Relaxed point defects in IrSiTe (Pbca)

Each is one defect in a periodic cell, named by the atoms that it adds and removes. Nearby atoms may have rearranged, and its site needn't be the most stable one. Unless it was free, the lattice is the bulk crystal's, which may come from another functional.

Te in place of one Ir atom (Ir31Si32Te33, charge +3), relaxed in r2SCAN:
96
Lattice="12.5858 0 0 6.2929 0 -11.6442 6.2929 12.5648 0" pbc="T T T"
Si 13.547 10.783 -11.045
Si 14.728 1.755 -10.872
Si 14.789 7.941 -10.861
Si 21.056 7.985 -10.856
Si 19.8 11.11 -10.869
Si 8.854 1.721 -10.835
Si 13.526 4.854 -10.847
Si 19.82 4.852 -10.827
Te 6.433 0.681 -10.551
Ir 12.643 0.755 -10.416
Ir 9.381 3.918 -10.394
Ir 15.64 3.91 -10.401
Ir 12.647 7.037 -10.408
Ir 18.943 7.05 -10.404
Ir 15.676 10.143 -10.424
Ir 21.94 10.191 -10.422
Te 16.235 0.031 -9.556
Te 11.88 3.226 -9.593
Te 10.147 6.377 -9.605
Te 16.441 6.358 -9.6
Te 11.852 9.493 -9.606
Te 18.174 9.485 -9.605
Te 18.106 3.369 -9.495
Te 16.455 12.563 -9.535
Te 13.3 6.357 -7.858
Te 15.018 9.485 -7.863
Te 21.307 9.487 -7.863
Te 13.284 0.079 -7.846
Te 8.724 3.222 -7.833
Te 15.023 3.224 -7.841
Te 19.595 6.377 -7.842
Te 7.023 0.044 -7.581
Ir 15.821 0.766 -7.052
Ir 9.514 7.042 -7.066
Ir 15.803 7.042 -7.06
Ir 12.506 10.147 -7.053
Ir 18.806 10.189 -7.065
Ir 9.526 0.771 -7.008
Ir 6.212 3.923 -7.018
Ir 12.521 3.905 -7.05
Si 5.352 1.729 -6.575
Si 11.637 1.732 -6.611
Si 10.405 4.862 -6.611
Si 16.68 4.862 -6.598
Si 11.638 7.964 -6.608
Si 17.924 7.987 -6.624
Si 10.391 11.104 -6.612
Si 16.68 11.117 -6.599
Si 14.774 1.436 -5.025
Si 8.487 1.454 -4.986
Si 7.25 4.609 -4.996
Si 13.537 4.604 -5.022
Si 8.486 7.728 -5.033
Si 14.77 7.728 -5.028
Si 19.86 10.848 -5.049
Si 13.536 10.863 -5.016
Ir 12.668 2.4 -4.578
Ir 9.37 5.548 -4.581
Ir 15.654 5.546 -4.574
Ir 12.653 8.671 -4.581
Ir 18.948 8.675 -4.596
Ir 9.377 11.812 -4.594
Ir 15.664 11.811 -4.57
Ir 6.374 2.424 -4.542
Te 3.872 3.099 -3.807
Te 10.149 3.099 -3.802
Te 5.576 6.227 -3.782
Te 11.873 6.22 -3.777
Te 16.436 9.349 -3.79
Te 10.155 9.351 -3.793
Te 11.879 12.506 -3.793
Te 18.168 12.498 -3.847
Te 7.012 9.297 -2.079
Te 8.744 12.476 -2.075
Te 6.996 3.089 -2.026
Te 13.322 3.089 -2.046
Te 8.728 6.203 -2.044
Te 15.01 6.214 -2.033
Te 13.291 9.346 -2.043
Te 14.996 12.488 -2.048
Ir 3.232 2.382 -1.27
Ir 9.488 2.383 -1.276
Ir 18.809 11.78 -1.317
Si 11.569 1.412 -1.156
Ir 6.217 5.537 -1.239
Ir 12.51 5.518 -1.225
Ir 9.512 8.654 -1.249
Ir 15.795 8.672 -1.237
Ir 12.51 11.809 -1.249
Si 5.36 1.437 -0.82
Si 4.101 4.607 -0.8
Si 10.379 4.584 -0.79
Si 5.322 7.713 -0.795
Si 11.632 7.712 -0.8
Si 10.408 10.839 -0.814
Si 16.665 10.854 -0.841

Te in place of one Ir atom (Ir31Si32Te33, charge +2, atomic moments summing to 0.7 μB), relaxed in r2SCAN:
96
Lattice="12.5858 0 0 6.2929 0 -11.6442 6.2929 12.5648 0" pbc="T T T"
Si 13.542 10.798 -11.058
Si 14.741 1.739 -10.859
Si 14.79 7.943 -10.861
Si 21.059 7.987 -10.857
Si 19.805 11.119 -10.862
Si 8.852 1.723 -10.837
Si 19.819 4.849 -10.823
Si 13.529 4.854 -10.847
Te 6.48 0.681 -10.557
Ir 12.641 0.757 -10.411
Ir 9.386 3.922 -10.393
Ir 15.642 3.911 -10.399
Ir 12.648 7.038 -10.409
Ir 18.945 7.048 -10.404
Ir 15.67 10.144 -10.426
Ir 21.934 10.188 -10.426
Te 11.88 3.228 -9.594
Te 10.147 6.378 -9.605
Te 16.44 6.36 -9.601
Te 11.85 9.5 -9.616
Te 18.169 9.486 -9.609
Te 10.169 0 -9.534
Te 16.257 0.04 -9.546
Te 18.108 3.359 -9.493
Te 13.296 6.361 -7.858
Te 15.013 9.489 -7.864
Te 21.305 9.486 -7.865
Te 13.281 0.085 -7.841
Te 8.721 3.224 -7.83
Te 15.017 3.224 -7.84
Te 19.594 6.376 -7.842
Te 7.014 0.056 -7.58
Ir 12.518 3.907 -7.051
Ir 9.511 7.041 -7.062
Ir 15.799 7.042 -7.063
Ir 12.501 10.153 -7.055
Ir 18.801 10.187 -7.071
Ir 9.521 0.775 -7.004
Ir 15.799 0.769 -7.038
Ir 6.206 3.922 -7.018
Si 5.334 1.731 -6.57
Si 11.636 1.73 -6.611
Si 10.399 4.859 -6.611
Si 16.675 4.861 -6.6
Si 11.633 7.97 -6.613
Si 17.92 7.989 -6.629
Si 10.382 11.114 -6.618
Si 16.676 11.118 -6.604
Si 19.855 10.846 -5.054
Si 14.778 1.446 -5.015
Si 8.487 1.456 -4.984
Si 7.249 4.605 -4.998
Si 13.536 4.604 -5.022
Si 8.485 7.728 -5.034
Si 14.77 7.729 -5.029
Si 13.532 10.867 -5.021
Ir 12.668 2.405 -4.577
Ir 9.369 5.546 -4.578
Ir 15.653 5.548 -4.575
Ir 12.652 8.673 -4.584
Ir 18.947 8.674 -4.602
Ir 9.373 11.808 -4.592
Ir 15.661 11.81 -4.573
Ir 6.371 2.424 -4.538
Te 18.165 12.496 -3.864
Te 3.869 3.098 -3.8
Te 10.154 3.098 -3.794
Te 5.577 6.224 -3.786
Te 11.873 6.219 -3.777
Te 16.435 9.35 -3.793
Te 10.154 9.351 -3.794
Te 11.876 12.505 -3.792
Te 7.014 9.285 -2.087
Te 8.744 12.476 -2.073
Te 7.009 3.086 -2.023
Te 13.32 3.085 -2.038
Te 8.732 6.198 -2.041
Te 15.011 6.214 -2.031
Te 13.291 9.347 -2.043
Te 14.998 12.484 -2.045
Ir 18.814 11.764 -1.356
Ir 3.243 2.393 -1.265
Ir 9.5 2.373 -1.266
Ir 9.517 8.649 -1.252
Ir 6.22 5.536 -1.239
Ir 12.511 5.515 -1.224
Ir 15.794 8.67 -1.243
Ir 12.508 11.811 -1.246
Si 11.579 1.384 -1.137
Si 5.365 1.443 -0.816
Si 4.105 4.608 -0.8
Si 10.383 4.577 -0.787
Si 5.325 7.713 -0.8
Si 11.636 7.711 -0.799
Si 10.406 10.838 -0.813
Si 16.668 10.852 -0.836

Te in place of one Ir atom (Ir31Si32Te33, charge +4, atomic moments summing to 0.7 μB), loosely relaxed in r2SCAN:
96
Lattice="12.5858 0 0 6.2929 0 -11.6442 6.2929 12.5648 0" pbc="T T T"
Si 13.555 10.762 -11.04
Si 14.727 1.74 -10.873
Si 14.792 7.939 -10.863
Si 21.058 7.982 -10.857
Si 19.796 11.104 -10.867
Si 8.859 1.724 -10.834
Si 13.529 4.858 -10.849
Si 19.847 4.866 -10.847
Te 6.429 0.704 -10.523
Ir 12.642 0.752 -10.413
Ir 9.391 3.92 -10.398
Ir 15.643 3.895 -10.412
Ir 12.652 7.039 -10.406
Ir 18.946 7.042 -10.406
Ir 15.679 10.14 -10.42
Ir 21.935 10.186 -10.415
Te 16.225 0.025 -9.551
Te 11.887 3.226 -9.596
Te 10.152 6.375 -9.604
Te 16.439 6.356 -9.6
Te 11.846 9.485 -9.595
Te 18.173 9.478 -9.603
Te 18.108 3.411 -9.505
Te 16.461 12.56 -9.54
Te 13.299 6.357 -7.857
Te 15.02 9.481 -7.861
Te 21.303 9.482 -7.86
Te 13.274 0.077 -7.841
Te 8.732 3.224 -7.838
Te 15.017 3.222 -7.846
Te 19.6 6.375 -7.842
Te 7.022 0.035 -7.549
Ir 15.807 0.765 -7.051
Ir 12.52 3.903 -7.051
Ir 9.514 7.039 -7.065
Ir 15.802 7.04 -7.062
Ir 12.502 10.158 -7.062
Ir 18.806 10.186 -7.063
Ir 9.521 0.767 -7.022
Ir 6.213 3.916 -7.032
Si 5.319 1.744 -6.578
Si 11.631 1.733 -6.608
Si 10.409 4.863 -6.609
Si 16.678 4.86 -6.602
Si 11.636 7.965 -6.609
Si 17.921 7.985 -6.62
Si 10.38 11.104 -6.61
Si 16.68 11.113 -6.599
Si 14.768 1.436 -5.021
Si 8.496 1.456 -4.987
Si 7.251 4.605 -5.003
Si 13.539 4.603 -5.024
Si 8.485 7.726 -5.032
Si 14.771 7.727 -5.029
Si 19.865 10.843 -5.048
Si 13.54 10.86 -5.001
Ir 6.373 2.412 -4.558
Ir 12.663 2.4 -4.575
Ir 9.37 5.544 -4.581
Ir 15.658 5.544 -4.577
Ir 12.654 8.675 -4.586
Ir 18.946 8.675 -4.593
Ir 9.374 11.813 -4.59
Ir 15.667 11.814 -4.57
Te 3.871 3.098 -3.809
Te 10.148 3.104 -3.802
Te 5.579 6.225 -3.785
Te 11.875 6.223 -3.782
Te 16.436 9.349 -3.788
Te 10.154 9.351 -3.793
Te 11.877 12.503 -3.787
Te 18.169 12.496 -3.839
Te 13.327 3.094 -2.051
Te 7.011 9.302 -2.075
Te 8.746 12.482 -2.067
Te 6.99 3.089 -2.035
Te 8.729 6.208 -2.045
Te 15.013 6.219 -2.039
Te 13.291 9.346 -2.043
Te 14.994 12.486 -2.044
Ir 3.234 2.385 -1.27
Ir 9.483 2.389 -1.27
Ir 18.813 11.791 -1.288
Si 11.561 1.418 -1.192
Ir 6.222 5.538 -1.241
Ir 12.513 5.52 -1.234
Ir 9.513 8.656 -1.247
Ir 15.796 8.674 -1.236
Ir 12.511 11.809 -1.248
Si 5.359 1.435 -0.819
Si 4.105 4.611 -0.804
Si 10.381 4.588 -0.8
Si 5.323 7.714 -0.795
Si 11.633 7.711 -0.802
Si 10.41 10.84 -0.813
Si 16.664 10.856 -0.829

Te in place of one Si atom (Ir32Si31Te33, charge +1, atomic moments summing to 0.8 μB), loosely relaxed in r2SCAN:
96
Lattice="12.5858 0 0 6.2929 0 -11.6442 6.2929 12.5648 0" pbc="T T T"
Si 19.834 4.863 -10.871
Si 21.075 7.999 -10.859
Si 8.483 1.706 -10.847
Si 14.776 1.697 -10.839
Si 13.531 4.849 -10.844
Si 14.778 7.997 -10.85
Si 13.54 11.134 -10.849
Si 19.833 11.132 -10.844
Ir 12.65 0.75 -10.393
Ir 6.362 0.756 -10.41
Ir 9.363 3.905 -10.411
Ir 15.65 3.901 -10.414
Ir 12.654 7.046 -10.415
Ir 18.953 7.053 -10.438
Ir 15.659 10.187 -10.41
Ir 21.956 10.184 -10.41
Te 18.151 3.215 -9.679
Te 10.143 0.077 -9.602
Te 16.444 0.074 -9.606
Te 11.865 3.215 -9.617
Te 10.153 6.366 -9.622
Te 16.443 6.364 -9.626
Te 11.877 9.505 -9.611
Te 18.163 9.509 -9.62
Te 6.995 0.089 -7.856
Te 13.295 0.078 -7.854
Te 8.719 3.216 -7.883
Te 14.998 3.201 -7.88
Te 13.299 6.364 -7.87
Te 19.608 6.416 -7.945
Te 15.024 9.51 -7.865
Te 21.319 9.517 -7.866
Ir 6.147 3.89 -7.227
Ir 9.503 0.762 -7.055
Ir 15.807 0.762 -7.058
Ir 12.511 3.898 -7.077
Ir 15.8 7.047 -7.074
Ir 9.526 7.064 -7.072
Ir 12.521 10.19 -7.065
Ir 18.811 10.185 -7.064
Si 16.63 4.842 -6.683
Si 5.335 1.719 -6.605
Si 11.625 1.708 -6.622
Si 10.413 4.874 -6.64
Si 11.645 8.002 -6.632
Si 17.933 7.991 -6.641
Si 10.399 11.139 -6.621
Si 16.689 11.136 -6.625
Si 8.488 1.414 -5.009
Si 14.779 1.44 -5.029
Te 7.165 4.623 -5.039
Si 13.547 4.566 -5.049
Si 14.781 7.732 -5.047
Si 8.53 7.774 -5.039
Si 13.548 10.864 -5.033
Si 19.834 10.87 -5.036
Ir 12.658 2.389 -4.59
Ir 15.661 5.528 -4.601
Ir 9.466 5.574 -4.561
Ir 12.661 8.676 -4.593
Ir 18.955 8.666 -4.589
Ir 9.368 11.814 -4.585
Ir 15.671 11.81 -4.584
Ir 6.342 2.285 -4.494
Te 3.851 3.06 -3.774
Te 10.168 3.071 -3.77
Te 11.901 6.223 -3.8
Te 10.161 9.37 -3.779
Te 16.435 9.367 -3.797
Te 11.869 12.449 -3.773
Te 18.172 12.493 -3.79
Te 5.463 6.33 -3.678
Te 13.295 3.071 -2.04
Te 8.745 6.234 -2.02
Te 15.007 6.216 -2.035
Te 7.011 9.37 -2.037
Te 13.3 9.361 -2.04
Te 8.728 12.5 -2.036
Te 15.023 12.498 -2.031
Te 6.998 3.053 -1.945
Ir 12.506 5.536 -1.258
Ir 3.212 2.392 -1.234
Ir 9.513 2.387 -1.225
Ir 6.213 5.544 -1.237
Ir 9.511 8.687 -1.241
Ir 15.805 8.683 -1.247
Ir 12.513 11.816 -1.234
Ir 18.81 11.818 -1.241
Si 5.319 1.426 -0.771
Si 11.633 1.438 -0.802
Si 4.094 4.581 -0.794
Si 10.389 4.584 -0.8
Si 11.629 7.737 -0.814
Si 5.342 7.759 -0.784
Si 10.39 10.876 -0.793
Si 16.688 10.873 -0.797

Te in place of one Si atom (Ir64Si63Te65, charge +2), relaxed in r2SCAN:
192
Lattice="0 12.5648 -11.6442 0 12.5648 11.6442 12.5858 0 -11.6442" pbc="T T T"
Ir 12.474 16.426 -18.767
Ir 12.517 10.166 -18.705
Ir 9.5 13.296 -18.712
Si 10.389 11.111 -18.267
Si 11.608 14.217 -18.285
Si 7.247 10.867 -16.671
Si 8.474 13.993 -16.675
Ir 9.366 11.815 -16.23
Te 11.881 6.218 -15.437
Te 10.152 9.356 -15.436
Te 5.586 12.505 -15.431
Te 11.87 12.464 -15.431
Te 10.13 15.624 -15.427
Te 11.735 18.932 -15.303
Te 8.734 6.221 -13.675
Te 7.01 9.365 -13.67
Te 2.439 12.504 -13.675
Te 8.728 12.498 -13.675
Te 7 15.639 -13.673
Te 8.718 18.781 -13.659
Ir 12.516 5.535 -12.887
Ir 9.513 8.678 -12.885
Ir 6.224 11.822 -12.88
Ir 12.515 11.815 -12.882
Ir 9.507 14.956 -12.877
Ir 12.516 18.1 -12.881
Si 11.633 7.724 -12.455
Si 10.395 4.581 -12.446
Si 4.105 10.878 -12.43
Si 10.394 10.861 -12.44
Si 5.34 14.005 -12.438
Si 11.603 13.977 -12.419
Si 10.392 17.142 -12.43
Si 11.639 20.315 -12.414
Si 2.194 14.262 -10.85
Si 7.247 4.843 -10.842
Si 8.484 7.985 -10.849
Si 0.955 11.123 -10.845
Si 7.248 11.124 -10.844
Si 8.484 14.262 -10.84
Si 7.248 17.404 -10.844
Si 8.488 20.547 -10.845
Ir 9.367 3.886 -10.406
Ir 6.367 7.03 -10.403
Ir 3.076 10.173 -10.398
Ir 9.37 10.168 -10.404
Ir 0.071 13.312 -10.403
Ir 6.366 13.31 -10.402
Ir 9.37 16.45 -10.401
Ir 3.078 16.453 -10.404
Ir 6.367 19.592 -10.405
Ir 9.37 22.732 -10.406
Te 11.871 3.2 -9.642
Te 10.148 6.347 -9.619
Te 5.584 9.488 -9.612
Te 11.877 9.487 -9.616
Te 3.86 12.63 -9.611
Te 10.151 12.624 -9.609
Te 5.588 15.769 -9.617
Te 11.878 15.765 -9.61
Te 10.153 18.91 -9.611
Te 11.877 22.053 -9.61
Te 8.708 3.187 -7.867
Te 7.002 6.345 -7.852
Te 8.731 9.489 -7.852
Te 0.717 12.617 -7.859
Te 7.008 12.625 -7.853
Te 2.449 15.767 -7.861
Te 8.741 15.766 -7.852
Te 7.012 18.91 -7.857
Te 8.73 22.048 -7.855
Te 2.439 9.485 -7.849
Ir 6.22 3.885 -7.063
Ir 3.22 7.027 -7.061
Ir 9.51 7.026 -7.061
Ir 6.226 10.167 -7.061
Ir 12.521 10.163 -7.058
Ir 3.221 13.312 -7.057
Ir 9.516 13.308 -7.06
Ir 6.236 16.447 -7.068
Ir 12.519 16.45 -7.062
Ir 3.236 19.602 -7.058
Ir 9.515 19.592 -7.06
Ir 6.226 22.734 -7.062
Si 10.338 4.827 -6.658
Si 4.1 4.84 -6.621
Si 5.339 7.983 -6.618
Si 11.629 7.987 -6.621
Si 4.106 11.119 -6.622
Si 10.399 11.124 -6.622
Si 5.349 14.26 -6.62
Si 11.635 14.264 -6.617
Si 4.142 17.426 -6.633
Si 10.4 17.406 -6.619
Si 11.634 20.545 -6.618
Si 5.356 20.554 -6.623
Si 0.96 4.581 -5.026
Si 7.241 4.578 -5.027
Si 2.196 7.72 -5.025
Si 8.484 7.726 -5.031
Si 0.97 10.85 -5.03
Si 7.253 10.865 -5.027
Si 2.205 13.977 -5.015
Si 8.496 14.007 -5.025
Si 7.273 17.129 -5.037
Te 0.896 17.225 -4.966
Si 8.496 20.291 -5.027
Si 2.253 20.356 -5.023
Ir 6.364 2.394 -4.584
Ir 3.08 5.536 -4.584
Ir 9.371 5.53 -4.585
Ir 0.076 8.676 -4.583
Ir 6.369 8.677 -4.583
Ir 3.086 11.811 -4.582
Ir 9.374 11.823 -4.585
Ir 0.043 14.893 -4.567
Ir 6.375 14.956 -4.583
Ir 9.374 18.102 -4.584
Ir 3.194 18.159 -4.552
Ir 6.371 21.245 -4.58
Te 3.858 3.078 -3.792
Te 5.588 6.218 -3.792
Te 3.862 9.352 -3.792
Te 10.14 9.378 -3.794
Te 5.592 12.495 -3.789
Te 11.88 12.505 -3.789
Te 3.892 15.637 -3.778
Te 10.156 15.643 -3.792
Te 5.635 18.79 -3.784
Te 3.881 21.954 -3.77
Te 0.713 3.076 -2.032
Te 2.439 6.218 -2.034
Te 0.716 9.357 -2.031
Te 7.006 9.359 -2.029
Te 2.442 12.495 -2.029
Te 8.732 12.501 -2.033
Te 0.695 15.613 -1.969
Te 7.008 15.642 -2.027
Te 2.466 18.806 -1.996
Te 0.724 21.934 -2.02
Ir 3.22 2.395 -1.238
Ir 6.222 5.534 -1.238
Ir 3.224 8.677 -1.241
Ir 9.515 8.679 -1.239
Ir 6.226 11.818 -1.238
Ir 12.517 11.821 -1.237
Ir 3.221 14.959 -1.238
Ir 9.513 14.96 -1.241
Ir 6.225 18.1 -1.233
Ir 3.23 21.254 -1.227
Si 4.102 4.581 -0.8
Si 5.344 7.723 -0.798
Si 4.109 10.861 -0.797
Si 10.395 10.869 -0.795
Si 5.344 14.003 -0.797
Si 11.635 14.005 -0.804
Si 4.113 17.143 -0.783
Si 5.351 20.297 -0.79
Si 0.965 4.845 0.783
Si 2.195 7.984 0.79
Si 0.958 11.12 0.799
Si 7.25 11.122 0.797
Si 2.197 14.259 0.806
Si 8.484 14.261 0.791
Si 0.955 17.404 0.814
Si 2.199 20.551 0.809
Ir 0.073 7.031 1.225
Ir 3.079 10.168 1.237
Ir 0.072 13.303 1.244
Ir 6.365 13.309 1.238
Ir 3.076 16.448 1.243
Ir 0.075 19.591 1.241
Te 3.864 6.347 2.025
Te 5.587 9.486 2.029
Te 3.86 12.625 2.032
Te 10.146 12.624 2.026
Te 5.582 15.767 2.028
Te 3.861 18.909 2.033
Te 0.716 6.371 3.738
Te 2.443 9.495 3.787
Te 0.713 12.627 3.793
Te 6.994 12.623 3.787
Te 2.438 15.769 3.795
Te 0.713 18.909 3.793
Ir 3.218 13.31 4.583
Si 4.106 11.128 5.026
Si 5.335 14.264 5.025
Si 0.961 10.874 6.617
Si 2.195 14.01 6.619
Ir 0.084 8.675 7.069
Ir 3.08 11.825 7.061
Ir 0.075 14.961 7.061

Si in place of one Te atom (Ir64Si65Te63, charge -2), relaxed in r2SCAN:
192
Lattice="0 12.5648 -11.6442 0 12.5648 11.6442 12.5858 0 -11.6442" pbc="T T T"
Ir 12.513 10.168 -18.705
Ir 9.513 13.311 -18.697
Ir 12.512 16.45 -18.695
Si 10.395 11.126 -18.258
Si 11.629 14.273 -18.216
Si 7.251 10.865 -16.671
Si 8.508 14.017 -16.652
Ir 9.37 11.817 -16.224
Te 11.877 6.217 -15.433
Te 10.152 9.359 -15.434
Te 5.586 12.499 -15.434
Te 11.879 12.518 -15.419
Te 10.192 15.642 -15.406
Te 11.891 18.773 -15.432
Te 8.727 6.214 -13.675
Te 7.003 9.353 -13.673
Te 2.439 12.496 -13.677
Te 8.745 12.498 -13.665
Te 7.012 15.635 -13.673
Te 8.752 18.756 -13.66
Ir 12.515 5.533 -12.878
Ir 9.513 8.674 -12.88
Ir 6.223 11.813 -12.881
Ir 12.514 11.808 -12.877
Ir 9.519 14.945 -12.879
Ir 12.545 18.043 -12.909
Si 11.785 14.132 -12.548
Si 10.462 17.08 -12.458
Si 11.644 20.243 -12.46
Si 10.394 4.579 -12.438
Si 11.637 7.724 -12.44
Si 4.102 10.854 -12.442
Si 10.401 10.867 -12.432
Si 5.345 14.004 -12.444
Si 8.493 14.255 -10.857
Si 8.491 20.541 -10.85
Si 7.24 4.832 -10.844
Si 8.484 7.978 -10.847
Si 0.95 11.119 -10.844
Si 7.246 11.121 -10.845
Si 2.193 14.262 -10.842
Si 7.255 17.402 -10.849
Ir 9.366 3.884 -10.404
Ir 6.364 7.024 -10.405
Ir 3.072 10.166 -10.406
Ir 9.364 10.164 -10.401
Ir 0.073 13.307 -10.404
Ir 6.365 13.308 -10.405
Ir 3.074 16.449 -10.401
Ir 9.373 16.443 -10.41
Ir 6.368 19.591 -10.406
Ir 9.366 22.732 -10.408
Te 11.875 3.202 -9.602
Te 10.151 6.344 -9.609
Te 5.58 9.484 -9.614
Te 11.875 9.488 -9.613
Te 3.856 12.626 -9.605
Te 10.153 12.629 -9.623
Te 5.584 15.769 -9.614
Te 11.875 15.763 -9.622
Te 10.157 18.901 -9.623
Te 11.875 22.042 -9.619
Te 7.004 6.344 -7.852
Te 2.435 9.487 -7.85
Te 7 12.631 -7.851
Te 8.73 15.77 -7.858
Te 7.006 18.909 -7.854
Te 8.733 22.054 -7.853
Te 8.733 3.205 -7.847
Te 8.728 9.486 -7.848
Te 0.702 12.635 -7.841
Te 2.43 15.771 -7.84
Ir 6.222 3.884 -7.061
Ir 3.219 7.026 -7.058
Ir 9.512 7.026 -7.056
Ir 6.218 10.169 -7.058
Ir 12.513 10.171 -7.06
Ir 9.51 13.309 -7.061
Ir 6.22 16.451 -7.06
Ir 12.514 16.45 -7.061
Ir 3.221 19.595 -7.062
Ir 9.515 19.592 -7.064
Ir 6.222 22.735 -7.063
Ir 3.212 13.313 -7.048
Si 4.098 4.838 -6.621
Si 10.4 4.838 -6.608
Si 5.339 7.981 -6.617
Si 11.635 7.979 -6.615
Si 4.094 11.126 -6.613
Si 10.392 11.125 -6.622
Si 5.33 14.268 -6.609
Si 11.634 14.263 -6.623
Si 4.097 17.404 -6.616
Si 10.392 17.404 -6.624
Si 5.341 20.548 -6.62
Si 11.638 20.543 -6.62
Si 0.956 4.582 -5.029
Si 7.258 4.575 -5.023
Si 2.195 7.723 -5.023
Si 8.488 7.714 -5.016
Si 0.944 10.872 -5.018
Si 7.242 10.866 -5.022
Si 2.188 14.017 -4.99
Si 8.483 14.005 -5.026
Si 0.96 17.112 -4.964
Si 7.247 17.145 -5.023
Si 2.192 20.281 -5.022
Si 8.492 20.289 -5.027
Ir 6.371 2.395 -4.58
Ir 3.077 5.534 -4.581
Ir 9.375 5.531 -4.577
Ir 0.073 8.676 -4.582
Ir 6.365 8.676 -4.581
Ir 3.07 11.82 -4.578
Ir 9.365 11.818 -4.583
Ir 6.364 14.963 -4.58
Ir 3.082 18.106 -4.585
Ir 9.37 18.101 -4.585
Ir 6.369 21.242 -4.584
Ir 0.089 14.969 -4.529
Te 3.86 3.073 -3.79
Te 5.589 6.214 -3.788
Te 3.855 9.362 -3.79
Te 10.152 9.354 -3.792
Te 5.576 12.506 -3.787
Te 11.875 12.5 -3.792
Te 3.834 15.649 -3.775
Te 10.149 15.64 -3.792
Te 5.584 18.782 -3.79
Te 3.857 21.921 -3.795
Te 0.713 3.074 -2.029
Te 2.437 6.217 -2.027
Te 0.71 9.362 -2.028
Te 7.008 9.355 -2.027
Te 2.406 12.537 -2.034
Te 8.728 12.497 -2.028
Si 0.725 15.638 -2.041
Te 7.002 15.632 -2.028
Te 2.428 18.745 -2.037
Te 0.712 21.912 -2.032
Ir 3.152 14.985 -1.267
Ir 3.22 2.391 -1.236
Ir 6.223 5.532 -1.237
Ir 3.22 8.678 -1.239
Ir 9.522 8.665 -1.24
Ir 6.216 11.82 -1.24
Ir 12.516 11.813 -1.24
Ir 9.517 14.957 -1.238
Ir 6.22 18.091 -1.237
Ir 3.217 21.232 -1.243
Si 4.104 4.578 -0.793
Si 5.344 7.723 -0.799
Si 4.082 10.882 -0.805
Si 10.397 10.853 -0.799
Si 5.301 14.007 -0.803
Si 11.635 14 -0.795
Si 4.091 17.125 -0.808
Si 5.334 20.275 -0.799
Si 2.143 14.291 0.74
Si 0.94 17.366 0.74
Si 0.95 4.837 0.805
Si 2.193 7.985 0.798
Si 0.948 11.13 0.793
Si 7.244 11.125 0.794
Si 8.482 14.262 0.796
Si 2.189 20.538 0.79
Ir 0.074 7.027 1.242
Ir 3.071 10.172 1.238
Ir 0.063 13.309 1.223
Ir 6.364 13.307 1.232
Ir 3.056 16.456 1.236
Ir 0.076 19.585 1.233
Te 3.857 6.345 2.032
Te 5.581 9.49 2.025
Te 3.838 12.648 2.012
Te 10.15 12.626 2.036
Te 5.572 15.766 2.027
Te 3.851 18.903 2.029
Te 0.712 6.34 3.799
Te 2.436 9.488 3.791
Te 0.709 12.63 3.779
Te 7.003 12.632 3.788
Te 2.433 15.771 3.786
Te 0.711 18.907 3.784
Ir 3.218 13.312 4.581
Si 4.1 11.127 5.017
Si 5.341 14.263 5.025
Si 0.955 10.863 6.618
Si 2.194 14.006 6.615
Ir 0.074 8.677 7.06
Ir 3.076 11.82 7.057
Ir 0.073 14.96 7.061
